Relaxed point defects in Ag3SmSe3 (R-3)

Each is one defect in a periodic cell, named by the atoms that it adds and removes. Nearby atoms may have rearranged, and its site needn't be the most stable one. Unless it was free, the lattice is the bulk crystal's, which may come from another functional.

One Se vacancy (Ag24Se23Sm8, charge +2), loosely relaxed in r2SCAN:
55
Lattice="-7.4835 -4.3206 6.9925 0 8.6412 6.9925 -7.4835 4.3206 -6.9925" pbc="T T T"
Sm -7.491 4.334 -3.46
Se -8.764 2.124 -1.975
Se -4.976 4.245 -1.903
Se -8.717 6.395 -1.776
Ag -10.095 4.239 -0.965
Ag -6.032 6.368 -0.8
Ag -6.399 2.221 -0.749
Ag -8.291 5.599 0.744
Ag -8.36 11.371 0.675
Ag -12.472 0.142 0.817
Ag -8.871 2.134 0.832
Ag -12.454 4.264 0.797
Ag -5.017 0.152 0.883
Ag -1.325 2.071 0.861
Ag -4.887 4.293 0.894
Ag -4.988 8.603 0.888
Se -9.989 -0.029 1.909
Se -2.541 -0.019 1.984
Se -13.749 2.154 1.965
Se -6.273 2.221 1.967
Se -10.108 4.287 1.992
Se -2.477 4.315 1.996
Se -6.223 6.561 1.99
Se -6.215 10.808 1.961
Sm -7.53 0.039 3.473
Sm -11.25 2.064 3.511
Sm -3.77 2.145 3.52
Sm -3.699 6.517 3.496
Sm -11.393 6.306 3.636
Sm -7.281 8.701 3.647
Se -8.764 6.512 4.916
Se -5.049 -0.037 5.015
Se -12.415 8.682 4.996
Se -8.725 -2.1 5.06
Se -8.766 2.194 5.056
Se -12.525 4.289 5.092
Se -4.939 4.355 5.087
Se -1.204 6.588 5.104
Se -4.968 8.705 5.087
Ag -2.402 4.352 5.623
Ag -6.324 1.944 6.14
Ag -6.234 6.657 6.109
Ag -2.509 8.734 6.073
Ag -6.345 -2.172 6.189
Ag -9.913 0.096 6.213
Ag -10.047 4.386 6.175
Ag -13.429 6.553 6.213
Ag -9.937 8.532 6.165
Ag -5.632 4.29 7.594
Ag -8.784 2.236 7.848
Ag -8.6 6.444 7.76
Se -6.239 2.176 8.93
Se -9.949 4.366 8.925
Se -6.195 6.524 8.916
Sm -7.458 4.388 10.484

One Se vacancy (Ag24Se23Sm8, charge -2), relaxed in r2SCAN:
55
Lattice="-7.4835 -4.3206 6.9925 0 8.6412 6.9925 -7.4835 4.3206 -6.9925" pbc="T T T"
Sm -7.517 4.341 -3.502
Se -4.999 4.28 -2
Se -8.735 2.141 -1.946
Se -8.754 6.435 -1.9
Ag -6.247 6.38 -0.863
Ag -6.295 2.158 -0.826
Ag -9.948 4.363 -0.821
Ag -12.513 0 0.799
Ag -5.025 0.044 0.82
Ag -8.834 2.095 0.82
Ag -1.316 2.059 0.779
Ag -12.426 4.382 0.82
Ag -4.936 4.369 0.787
Ag -5.032 8.659 0.85
Ag -9.163 10.235 1.14
Ag -9.207 7.358 1.482
Se -6.547 10.792 1.791
Se -9.976 -0.067 1.932
Se -2.502 -0.029 1.935
Se -13.704 2.148 1.909
Se -6.23 2.161 1.906
Se -2.483 4.314 1.873
Se -9.971 4.353 1.887
Se -6.312 6.541 1.856
Sm -7.457 -0.04 3.438
Sm -11.196 2.157 3.427
Sm -3.782 6.433 3.421
Sm -3.699 2.177 3.484
Sm -11.254 6.394 3.567
Sm -7.414 8.641 3.58
Se -1.245 6.472 4.93
Se -8.723 -2.162 5.029
Se -4.991 -0.008 5.018
Se -8.72 2.144 4.982
Se -12.494 4.277 5.035
Se -4.959 4.305 4.993
Se -8.732 6.467 4.985
Se -4.947 8.607 5.043
Se -12.442 8.652 5.005
Ag -9.939 0.079 6.124
Ag -6.188 2.123 6.077
Ag -10.06 4.316 6.144
Ag -2.535 4.284 6.078
Ag -13.741 6.543 6.083
Ag -6.307 -2.135 6.17
Ag -6.123 6.441 6.153
Ag -2.386 8.428 6.235
Ag -9.965 8.491 6.191
Ag -8.628 2.275 7.747
Ag -8.587 6.351 7.713
Ag -4.115 4.55 8.347
Se -6.007 2.499 8.744
Se -9.97 4.29 8.923
Se -6.199 6.446 8.91
Sm -7.515 4.31 10.479

One Se vacancy (Ag24Se23Sm8, charge -1, atomic moments summing to 0.5 μB), relaxed in r2SCAN:
55
Lattice="-7.4835 -4.3206 6.9925 0 8.6412 6.9925 -7.4835 4.3206 -6.9925" pbc="T T T"
Sm -7.513 4.355 -3.491
Se -5.003 4.302 -1.983
Se -8.741 2.152 -1.947
Se -8.765 6.456 -1.902
Ag -6.308 2.165 -0.829
Ag -9.94 4.387 -0.809
Ag -6.278 6.369 -0.848
Ag -12.524 0.014 0.8
Ag -5.021 0.053 0.832
Ag -8.83 2.104 0.823
Ag -1.322 2.053 0.774
Ag -12.422 4.376 0.825
Ag -4.941 4.367 0.803
Ag -5.062 8.65 0.869
Ag -9.172 10.188 1.216
Ag -9.159 7.315 1.373
Se -6.554 10.794 1.786
Se -9.979 -0.056 1.911
Se -2.5 -0.043 1.922
Se -13.709 2.153 1.898
Se -6.232 2.163 1.898
Se -2.485 4.315 1.854
Se -9.967 4.365 1.896
Se -6.34 6.538 1.861
Sm -7.451 -0.04 3.436
Sm -11.2 2.152 3.422
Sm -3.775 6.431 3.423
Sm -3.708 2.172 3.476
Sm -11.261 6.389 3.579
Sm -7.394 8.648 3.599
Se -1.243 6.465 4.931
Se -8.731 -2.167 5.022
Se -4.987 -0.015 5.022
Se -8.717 2.148 4.992
Se -4.973 4.314 4.99
Se -8.726 6.476 5.005
Se -12.445 8.645 5.016
Se -4.93 8.624 5.048
Se -12.496 4.274 5.052
Ag -9.93 0.074 6.117
Ag -6.178 2.12 6.068
Ag -10.062 4.315 6.141
Ag -2.556 4.331 6.06
Ag -13.734 6.542 6.09
Ag -6.32 -2.127 6.159
Ag -6.089 6.46 6.157
Ag -2.366 8.413 6.24
Ag -9.958 8.508 6.183
Ag -8.571 6.372 7.727
Ag -8.632 2.263 7.751
Ag -4.111 4.477 8.365
Se -6.015 2.471 8.74
Se -9.975 4.299 8.88
Se -6.182 6.439 8.89
Sm -7.508 4.309 10.468

One Ag vacancy (Ag23Se24Sm8, charge -1), relaxed in r2SCAN:
55
Lattice="-7.4835 -4.3206 6.9925 0 8.6412 6.9925 -7.4835 4.3206 -6.9925" pbc="T T T"
Sm -7.507 4.343 -3.46
Se -8.734 2.16 -1.934
Se -5.001 4.336 -1.935
Se -8.738 6.453 -1.905
Ag -6.322 2.219 -0.811
Ag -9.88 4.41 -0.759
Ag -6.278 6.408 -0.809
Ag -12.486 0.085 0.808
Ag -5.019 0.073 0.81
Ag -8.786 2.12 0.841
Ag -1.327 2.091 0.807
Ag -12.386 4.293 0.82
Ag -4.929 4.35 0.839
Ag -5.081 8.597 0.8
Ag -8.683 10.686 0.842
Se -9.979 -0.003 1.94
Se -2.499 -0.012 1.936
Se -13.73 2.154 1.93
Se -6.21 2.156 1.942
Se -9.979 4.319 1.931
Se -2.49 4.314 1.933
Se -6.243 6.502 1.92
Se -9.89 8.502 1.853
Se -6.248 10.822 1.937
Sm -11.187 6.478 3.436
Sm -7.494 8.629 3.441
Sm -7.469 0.004 3.481
Sm -11.229 2.201 3.476
Sm -3.697 2.157 3.528
Sm -3.783 6.489 3.46
Se -8.739 -2.149 5.045
Se -8.728 2.164 5.046
Se -12.476 4.344 5.045
Se -8.727 6.486 5.05
Se -12.461 8.644 5.04
Se -4.994 8.65 5.049
Se -4.999 0.007 5.059
Se -4.973 4.331 5.057
Se -1.264 6.483 5.059
Ag -6.324 -2.138 6.163
Ag -9.941 0.075 6.163
Ag -6.2 2.108 6.173
Ag -2.534 4.237 6.16
Ag -10.073 4.363 6.166
Ag -6.151 6.533 6.171
Ag -13.694 6.563 6.166
Ag -2.483 8.546 6.181
Ag -9.947 8.569 6.17
Ag -8.757 2.245 7.799
Ag -8.633 6.459 7.798
Ag -4.95 4.249 7.857
Se -6.246 2.17 8.925
Se -9.966 4.327 8.925
Se -6.231 6.467 8.932
Sm -7.49 4.311 10.501

One Sm vacancy (Ag24Se24Sm7, charge -3), relaxed in r2SCAN:
55
Lattice="-7.4835 -4.3206 6.9925 0 8.6412 6.9925 -7.4835 4.3206 -6.9925" pbc="T T T"
Se -8.743 2.174 -1.914
Se -4.989 4.315 -1.92
Se -8.721 6.513 -1.909
Ag -6.32 2.216 -0.851
Ag -9.888 4.39 -0.854
Ag -6.226 6.392 -0.848
Ag -4.913 0.164 0.83
Ag -8.752 2.069 0.812
Ag -12.354 4.163 0.832
Ag -4.893 4.342 0.812
Ag -8.798 6.547 0.815
Ag -5.17 8.625 0.826
Ag -12.465 0.067 0.868
Ag -1.292 2.108 0.871
Ag -8.667 10.776 0.875
Se -2.5 0 1.918
Se -13.709 2.156 1.914
Se -2.467 4.334 1.95
Se -6.232 10.798 1.912
Se -9.963 -0.034 1.957
Se -6.211 2.191 1.964
Se -9.951 4.286 1.961
Se -6.268 6.48 1.958
Se -10.007 8.651 1.955
Sm -7.456 0.041 3.482
Sm -11.34 2.08 3.489
Sm -3.603 2.098 3.491
Sm -11.197 6.444 3.476
Sm -3.783 6.476 3.478
Sm -7.492 8.793 3.491
Se -8.683 -2.134 5.043
Se -4.98 0.007 5.042
Se -8.715 2.189 5.027
Se -12.465 4.319 5.038
Se -5.02 4.327 5.032
Se -8.716 6.474 5.035
Se -12.479 8.59 5.042
Se -4.995 8.65 5.034
Se -1.292 6.521 5.05
Ag -10.013 0.09 6.077
Ag -2.561 4.27 6.105
Ag -9.894 8.638 6.096
Ag -6.298 -2.19 6.207
Ag -6.219 2.04 6.188
Ag -10.086 4.381 6.184
Ag -13.71 6.55 6.202
Ag -6.131 6.565 6.194
Ag -2.443 8.615 6.205
Ag -8.757 2.195 7.761
Ag -5.023 4.264 7.774
Ag -8.668 6.477 7.771
Se -6.22 2.171 8.916
Se -9.957 4.287 8.908
Se -6.253 6.481 8.918
Sm -7.483 4.326 10.5

One interstitial Se atom (Ag24Se25Sm8, charge -2), relaxed in r2SCAN:
57
Lattice="-7.4835 -4.3206 6.9925 0 8.6412 6.9925 -7.4835 4.3206 -6.9925" pbc="T T T"
Sm -7.424 4.175 -3.547
Se -4.922 3.884 -2.227
Se -8.796 2.146 -1.897
Se -8.603 6.369 -1.884
Ag -6.373 2.118 -0.844
Ag -9.876 4.404 -0.637
Ag -6.417 5.481 -0.6
Se -3.907 6.462 0.018
Ag -4.266 3.717 0.579
Ag -6.015 8.211 0.584
Ag -4.963 0.048 0.7
Ag -8.686 10.759 0.688
Ag -8.71 6.63 0.847
Ag -12.474 -0.053 0.894
Ag -1.225 1.977 0.89
Ag -8.728 2.161 0.912
Ag -12.457 4.305 0.912
Se -2.487 -0.084 1.933
Se -6.07 2.176 1.888
Se -10.017 8.669 1.927
Se -6.288 10.598 1.858
Se -13.605 2.044 2.033
Se -9.947 0.14 2.083
Se -10.085 4.277 2.076
Se -2.129 4.168 2.19
Se -6.586 6.186 2.352
Sm -3.75 6.479 2.998
Sm -7.392 0.067 3.502
Sm -3.624 2.125 3.538
Sm -11.326 6.508 3.465
Sm -7.581 8.539 3.588
Sm -11.259 2.163 4.024
Se -12.841 4.492 4.771
Se -8.448 2.35 4.884
Se -1.352 6.575 4.942
Se -4.843 4.369 4.967
Se -5.012 8.518 4.964
Se -8.675 -2.024 5.133
Se -4.903 -0.029 5.09
Se -12.484 8.717 5.078
Se -8.923 6.468 5.201
Ag -6.035 2.12 6.12
Ag -2.478 4.324 6.108
Ag -6.25 6.479 6.111
Ag -13.715 6.618 6.126
Ag -2.49 8.657 6.103
Ag -6.268 -2.09 6.284
Ag -10.025 8.64 6.307
Ag -9.086 0.331 6.52
Ag -10.847 5.001 6.506
Ag -8.569 3.142 7.484
Ag -5.023 4.322 7.739
Ag -8.58 6.644 7.91
Se -6.318 2.273 8.85
Se -6.158 6.522 8.934
Se -9.978 4.674 9.123
Sm -7.5 4.411 10.513

One interstitial Se atom (Ag24Se25Sm8, charge -1, atomic moments summing to 0.7 μB), relaxed in r2SCAN:
57
Lattice="-7.4835 -4.3206 6.9925 0 8.6412 6.9925 -7.4835 4.3206 -6.9925" pbc="T T T"
Sm -7.464 4.199 -3.53
Se -4.957 3.917 -2.157
Se -8.823 2.156 -1.899
Se -8.632 6.413 -1.905
Ag -6.419 2.048 -0.849
Ag -9.88 4.411 -0.658
Ag -6.451 5.558 -0.605
Se -3.865 6.48 -0.02
Ag -4.329 3.733 0.513
Ag -5.983 8.292 0.566
Ag -4.97 0.046 0.728
Ag -8.699 10.76 0.717
Ag -8.791 6.629 0.835
Ag -12.459 -0.006 0.902
Ag -1.19 1.956 0.897
Ag -8.764 2.156 0.916
Ag -12.425 4.284 0.918
Se -2.495 -0.079 1.937
Se -6.102 2.173 1.882
Se -10.037 8.685 1.93
Se -6.284 10.651 1.878
Se -9.95 0.103 2.083
Se -13.614 2.074 2.057
Se -2.245 4.169 2.097
Se -10.052 4.288 2.076
Se -6.557 6.275 2.252
Sm -3.761 6.5 3.065
Sm -7.385 0.035 3.496
Sm -3.675 2.104 3.537
Sm -11.283 6.531 3.474
Sm -7.583 8.578 3.579
Sm -11.225 2.145 3.949
Se -8.43 2.316 4.888
Se -12.765 4.494 4.883
Se -4.893 4.357 4.962
Se -1.346 6.559 4.953
Se -5.012 8.531 4.971
Se -8.672 -2.051 5.14
Se -4.901 -0.054 5.093
Se -12.462 8.718 5.087
Se -8.889 6.457 5.191
Ag -6.013 2.083 6.145
Ag -2.522 4.35 6.1
Ag -6.229 6.479 6.115
Ag -13.766 6.684 6.137
Ag -2.498 8.645 6.114
Ag -6.264 -2.105 6.289
Ag -9.991 8.627 6.304
Ag -9.118 0.313 6.468
Ag -10.728 4.897 6.509
Ag -8.474 3.116 7.501
Ag -5.054 4.283 7.737
Ag -8.556 6.637 7.902
Se -6.297 2.219 8.899
Se -6.14 6.499 8.934
Se -9.95 4.635 9.104
Sm -7.471 4.402 10.529

One interstitial Ag atom (Ag25Se24Sm8, charge +1), relaxed in r2SCAN:
57
Lattice="-7.4835 -4.3206 6.9925 0 8.6412 6.9925 -7.4835 4.3206 -6.9925" pbc="T T T"
Sm -7.485 4.317 -3.551
Se -8.793 2.176 -1.97
Se -4.976 4.277 -1.968
Se -8.688 6.532 -1.971
Ag -6.39 2.187 -0.824
Ag -9.873 4.446 -0.808
Ag -6.182 6.338 -0.796
Ag -8.971 1.948 0.687
Ag -4.683 4.14 0.682
Ag -8.769 6.802 0.68
Ag -12.521 0.059 0.827
Ag -4.993 0.055 0.753
Ag -1.282 2.075 0.832
Ag -12.407 4.289 0.754
Ag -5.037 8.593 0.759
Ag -8.64 10.809 0.834
Ag -7.478 4.314 1.086
Se -2.509 0.006 1.936
Se -13.696 2.162 1.929
Se -6.234 10.776 1.933
Se -10.001 -0.059 1.955
Se -6.198 2.101 1.96
Se -10.033 4.314 1.957
Se -2.435 4.324 1.952
Se -6.21 6.529 1.964
Se -10.011 8.682 1.952
Sm -7.497 -0.049 3.516
Sm -11.219 2.13 3.511
Sm -3.707 2.183 3.518
Sm -11.261 6.51 3.516
Sm -3.693 6.493 3.514
Sm -7.518 8.664 3.511
Se -4.966 -0.005 5.027
Se -8.703 2.179 5.022
Se -12.494 4.308 5.028
Se -5.016 4.342 5.022
Se -8.734 6.455 5.023
Se -12.49 8.661 5.046
Se -4.994 8.671 5.022
Se -8.735 -2.181 5.051
Se -1.229 6.496 5.051
Ag -6.195 2.081 6.139
Ag -10.072 4.33 6.136
Ag -6.186 6.564 6.136
Ag -6.322 -2.111 6.158
Ag -9.764 0.06 6.156
Ag -2.658 4.499 6.171
Ag -13.642 6.54 6.16
Ag -10.047 8.429 6.159
Ag -2.492 8.552 6.162
Ag -8.726 2.272 7.795
Ag -5.098 4.261 7.795
Ag -8.63 6.417 7.793
Se -6.232 2.143 8.916
Se -9.984 4.321 8.914
Se -6.227 6.483 8.915
Sm -7.484 4.318 10.445

One interstitial Sm atom (Ag24Se24Sm9, charge +3), loosely relaxed in r2SCAN:
57
Lattice="-7.4835 -4.3206 6.9925 0 8.6412 6.9925 -7.4835 4.3206 -6.9925" pbc="T T T"
Sm -7.484 4.322 -3.517
Se -8.748 2.167 -1.937
Se -4.98 4.312 -1.936
Se -8.715 6.502 -1.935
Ag -6.306 2.162 -0.898
Ag -9.942 4.394 -0.891
Ag -6.195 6.431 -0.891
Ag -4.936 0.008 0.778
Ag -12.514 0.076 0.828
Ag -8.767 2.062 0.793
Ag -1.288 2.074 0.837
Ag -12.476 4.264 0.773
Ag -4.895 4.312 0.792
Ag -8.77 6.56 0.792
Ag -5.028 8.671 0.78
Ag -8.632 10.797 0.842
Se -9.973 -0.012 1.937
Se -2.5 -0.008 1.934
Se -13.712 2.161 1.924
Se -6.216 2.156 1.918
Se -9.975 4.297 1.913
Se -2.493 4.318 1.936
Se -6.244 6.484 1.918
Se -9.979 8.638 1.936
Se -6.223 10.795 1.933
Sm -7.473 -0.107 3.489
Sm -11.301 2.107 3.482
Sm -3.645 2.115 3.492
Sm -7.484 4.324 3.486
Sm -11.31 6.513 3.485
Sm -3.668 6.534 3.49
Sm -7.488 8.738 3.487
Se -8.739 -2.158 5.046
Se -4.983 0 5.041
Se -12.469 4.319 5.042
Se -12.464 8.642 5.04
Se -4.991 8.65 5.042
Se -8.72 2.154 5.058
Se -4.986 4.334 5.061
Se -8.745 6.483 5.061
Se -1.248 6.476 5.053
Ag -6.329 -2.159 6.134
Ag -13.672 6.561 6.141
Ag -2.448 8.564 6.146
Ag -9.934 -0.034 6.2
Ag -6.197 2.072 6.189
Ag -10.071 4.342 6.189
Ag -2.483 4.373 6.205
Ag -6.182 6.565 6.185
Ag -10.029 8.627 6.201
Ag -8.769 2.208 7.87
Ag -5.017 4.241 7.871
Ag -8.653 6.473 7.871
Se -6.248 2.135 8.916
Se -9.983 4.325 8.915
Se -6.213 6.469 8.914
Sm -7.482 4.322 10.491

Se in place of one Ag atom (Ag23Se25Sm8, charge +3), loosely relaxed in r2SCAN:
56
Lattice="-7.4835 -4.3206 6.9925 0 8.6412 6.9925 -7.4835 4.3206 -6.9925" pbc="T T T"
Sm -7.526 4.321 -3.545
Se -8.76 6.548 -2.025
Se -8.795 2.234 -1.907
Se -5.097 4.348 -1.831
Ag -6.379 2.138 -0.793
Ag -10.087 4.65 -0.822
Ag -6.339 6.513 -0.82
Ag -12.638 4.299 0.725
Ag -5.031 0.149 0.849
Ag -1.289 2.053 0.813
Ag -4.948 8.657 0.806
Ag -8.546 10.979 0.755
Ag -12.506 0.07 0.889
Ag -8.831 2.08 0.863
Ag -4.835 4.249 0.852
Se -8.409 5.94 1.096
Se -9.548 7.961 1.601
Se -9.999 -0.037 1.935
Se -2.528 -0.043 1.912
Se -6.303 2.238 1.941
Se -10.205 4.267 1.862
Se -6.241 10.775 1.948
Se -13.695 2.169 1.955
Se -2.435 4.299 1.951
Se -6.113 6.587 1.971
Sm -3.79 2.163 3.422
Sm -7.513 0.004 3.471
Sm -11.25 2 3.614
Sm -11.313 6.47 3.633
Sm -3.565 6.469 3.584
Sm -7.411 8.745 3.689
Se -8.74 -2.138 5.046
Se -4.975 -0.04 5.006
Se -4.982 4.359 5.014
Se -8.736 6.504 5.042
Se -12.432 8.691 5.037
Se -8.753 2.157 5.062
Se -12.482 4.299 5.059
Se -1.143 6.454 5.067
Se -4.914 8.676 5.072
Ag -6.245 2.058 6.023
Ag -10.011 4.35 6.133
Ag -6.223 6.656 6.127
Ag -2.417 8.591 6.103
Ag -6.348 -2.184 6.157
Ag -9.905 0.054 6.191
Ag -2.656 4.535 6.186
Ag -13.528 6.572 6.183
Ag -9.942 8.581 6.164
Ag -5.461 4.316 7.601
Ag -8.626 6.415 7.825
Ag -8.701 2.227 7.855
Se -6.178 2.203 8.915
Se -9.968 4.305 8.92
Se -6.189 6.506 8.923
Sm -7.455 4.373 10.463

Se in place of one Ag atom (Ag23Se25Sm8, charge +1), loosely relaxed in r2SCAN:
56
Lattice="-7.4835 -4.3206 6.9925 0 8.6412 6.9925 -7.4835 4.3206 -6.9925" pbc="T T T"
Sm -7.46 4.271 -3.527
Se -8.764 6.469 -2.005
Se -8.761 2.166 -1.925
Se -5.001 4.282 -1.925
Ag -6.292 6.306 -0.859
Ag -6.36 2.188 -0.79
Ag -9.943 4.418 -0.806
Ag -12.483 0.051 0.803
Ag -5.029 0.087 0.842
Ag -8.857 2.094 0.849
Ag -1.307 2.106 0.822
Ag -12.419 4.262 0.814
Ag -4.944 4.323 0.822
Se -8.393 7.394 0.762
Ag -8.627 10.922 0.827
Ag -4.937 8.488 0.871
Se -9.989 -0.066 1.929
Se -13.735 2.11 1.924
Se -6.274 2.163 1.935
Se -10.025 4.285 1.923
Se -2.548 4.317 1.921
Se -6.242 10.754 1.932
Se -2.514 0.009 1.952
Se -6.255 6.424 1.983
Se -10.054 8.693 2.019
Sm -11.214 2.127 3.436
Sm -7.499 -0.024 3.488
Sm -3.813 2.137 3.462
Sm -11.268 6.346 3.519
Sm -3.658 6.494 3.526
Sm -7.432 8.696 3.637
Se -8.732 -2.171 5.046
Se -5.008 -0.022 5.04
Se -8.734 2.147 5.036
Se -4.994 4.341 5.043
Se -8.723 6.461 5.019
Se -12.443 8.597 5.038
Se -12.497 4.241 5.105
Se -1.238 6.478 5.093
Se -4.959 8.653 5.075
Ag -6.314 -2.176 6.15
Ag -9.912 0.045 6.148
Ag -10.032 4.336 6.139
Ag -2.597 4.279 6.05
Ag -6.245 2.031 6.164
Ag -13.592 6.481 6.17
Ag -6.193 6.563 6.158
Ag -9.923 8.531 6.169
Ag -2.463 8.599 6.165
Ag -5.071 4.234 7.743
Ag -8.764 2.213 7.793
Ag -8.603 6.428 7.794
Se -6.246 2.148 8.921
Se -9.932 4.315 8.936
Se -6.189 6.45 8.926
Sm -7.438 4.323 10.487

Se in place of one Ag atom (Ag23Se25Sm8, charge +2, atomic moments summing to 0.8 μB), loosely relaxed in r2SCAN:
56
Lattice="-7.4835 -4.3206 6.9925 0 8.6412 6.9925 -7.4835 4.3206 -6.9925" pbc="T T T"
Sm -7.551 4.332 -3.482
Se -8.764 2.123 -1.958
Se -5.031 4.249 -1.912
Se -8.783 6.455 -1.945
Ag -9.988 4.365 -0.96
Ag -6.298 6.369 -0.992
Ag -6.389 2.176 -0.786
Ag -12.835 4.362 0.685
Ag -8.516 11.121 0.718
Ag -12.505 0.063 0.835
Ag -5.051 0.147 0.837
Ag -1.306 2.072 0.832
Ag -4.779 8.996 0.782
Ag -8.821 2.111 0.913
Ag -4.903 4.369 0.857
Se -9.604 7.994 1.643
Se -10.361 4.207 1.732
Se -5.94 6.774 1.715
Se -8.4 5.933 1.752
Se -2.556 -0.028 1.91
Se -13.734 2.127 1.935
Se -6.282 2.247 1.929
Se -2.467 4.313 1.918
Se -10.016 -0.04 1.978
Se -6.291 10.807 1.969
Sm -7.5 0.021 3.457
Sm -3.716 2.163 3.477
Sm -3.632 6.475 3.539
Sm -11.284 2.055 3.57
Sm -11.253 6.401 3.6
Sm -7.42 8.63 3.618
Se -5.019 -0.03 5.004
Se -8.765 2.16 5.037
Se -4.962 4.373 5.044
Se -12.393 8.666 5.017
Se -8.731 -2.124 5.057
Se -12.497 4.294 5.082
Se -1.189 6.456 5.091
Se -4.944 8.67 5.062
Se -8.767 6.537 5.222
Ag -6.249 2.115 5.933
Ag -6.331 -2.215 6.148
Ag -10.002 4.311 6.103
Ag -2.531 4.291 6.088
Ag -13.59 6.594 6.11
Ag -2.459 8.638 6.063
Ag -9.957 0.067 6.169
Ag -6.211 6.651 6.158
Ag -9.976 8.639 6.265
Ag -5.487 4.298 7.621
Ag -8.678 2.204 7.809
Ag -8.575 6.46 7.926
Se -9.88 4.291 8.938
Se -6.198 2.218 8.965
Se -6.129 6.503 8.975
Sm -7.442 4.357 10.509

Se in place of one Sm atom (Ag24Se25Sm7, charge +1), relaxed in r2SCAN:
56
Lattice="-7.4835 -4.3206 6.9925 0 8.6412 6.9925 -7.4835 4.3206 -6.9925" pbc="T T T"
Se -7.506 4.295 -3.379
Se -8.65 2.357 -2.083
Se -5.187 4.319 -2.061
Se -8.621 6.311 -2.055
Ag -6.35 2.01 -0.772
Ag -10.088 4.514 -0.771
Ag -6.063 6.483 -0.8
Ag -8.896 2.181 0.591
Ag -4.967 4.203 0.649
Ag -8.666 6.578 0.644
Ag -12.517 0.217 0.794
Ag -1.438 2.062 0.792
Ag -8.555 10.722 0.799
Ag -4.948 0.021 0.891
Ag -12.463 4.27 0.883
Ag -5.016 8.649 0.875
Se -9.949 0.108 1.858
Se -6.23 2.12 1.93
Se -9.992 4.333 1.928
Se -2.597 4.306 1.869
Se -6.212 6.497 1.917
Se -9.907 8.569 1.862
Se -2.398 -0.05 2.024
Se -13.817 2.147 2.016
Se -6.229 10.916 2.01
Sm -7.42 8.663 3.443
Sm -7.514 -0.02 3.5
Sm -3.754 2.117 3.463
Sm -11.285 2.205 3.45
Sm -11.228 6.516 3.493
Sm -3.723 6.472 3.494
Se -8.804 -2.173 5.024
Se -8.804 2.131 5.045
Se -4.966 4.287 5.044
Se -1.211 6.443 5.036
Se -8.71 6.545 5.039
Se -12.461 8.729 5.022
Se -5.045 -0.019 5.07
Se -12.469 4.402 5.084
Se -4.94 8.628 5.072
Ag -10.024 4.384 6.149
Ag -9.891 0.027 6.175
Ag -6.276 2.069 6.166
Ag -2.63 4.468 6.202
Ag -6.138 6.523 6.166
Ag -13.555 6.616 6.248
Ag -10.088 8.405 6.233
Ag -6.456 -2.046 6.285
Ag -2.489 8.439 6.257
Ag -8.763 2.252 7.819
Ag -5.091 4.244 7.807
Ag -8.601 6.422 7.812
Se -6.257 2.152 8.932
Se -9.97 4.338 8.93
Se -6.212 6.467 8.943
Sm -7.483 4.314 10.491

Se in place of one Sm atom (Ag24Se25Sm7, charge -1), loosely relaxed in r2SCAN:
56
Lattice="-7.4835 -4.3206 6.9925 0 8.6412 6.9925 -7.4835 4.3206 -6.9925" pbc="T T T"
Se -8.242 3.206 -3.836
Se -4.977 4.325 -1.943
Se -8.702 6.527 -1.917
Se -8.854 2.222 -1.622
Ag -6.229 6.396 -0.904
Ag -6.346 2.366 -0.787
Ag -10.039 4.661 -0.678
Ag -8.183 9.99 0.482
Ag -5.164 0.06 0.7
Ag -4.929 8.392 0.748
Ag -4.854 4.478 0.788
Ag -8.705 6.769 0.806
Ag -12.487 0.095 0.945
Ag -12.438 4.181 0.911
Ag -1.305 2.091 0.967
Ag -8.592 2.307 1.192
Se -5.975 10.674 1.81
Se -2.639 -0.021 1.908
Se -9.887 0.106 1.864
Se -10.065 8.755 1.94
Se -13.742 2.153 1.964
Se -6.064 2.158 1.97
Se -9.987 4.403 1.985
Se -2.478 4.358 1.967
Se -6.301 6.517 1.996
Sm -7.419 0.015 3.524
Sm -11.325 2.12 3.497
Sm -11.249 6.528 3.453
Sm -3.783 6.52 3.481
Sm -7.574 8.835 3.485
Sm -3.635 2.212 3.612
Se -8.693 2.202 5.01
Se -12.459 4.37 5.034
Se -5.082 4.367 5.025
Se -8.742 6.555 5.002
Se -5.03 8.733 5.021
Se -12.45 8.763 4.971
Se -8.708 -2.112 5.087
Se -4.96 0.012 5.067
Se -1.301 6.59 5.082
Ag -10 0.106 6.046
Ag -2.648 4.249 5.993
Ag -9.996 4.363 6.09
Ag -6.214 6.577 6.088
Ag -13.442 6.659 6.101
Ag -6.235 2.015 6.216
Ag -10.067 8.496 6.191
Ag -2.51 8.658 6.178
Ag -6.34 -2.163 6.271
Ag -8.787 2.203 7.759
Ag -5.073 4.261 7.751
Ag -8.652 6.451 7.774
Se -6.259 2.196 8.927
Se -9.95 4.326 8.904
Se -6.254 6.493 8.906
Sm -7.495 4.371 10.502
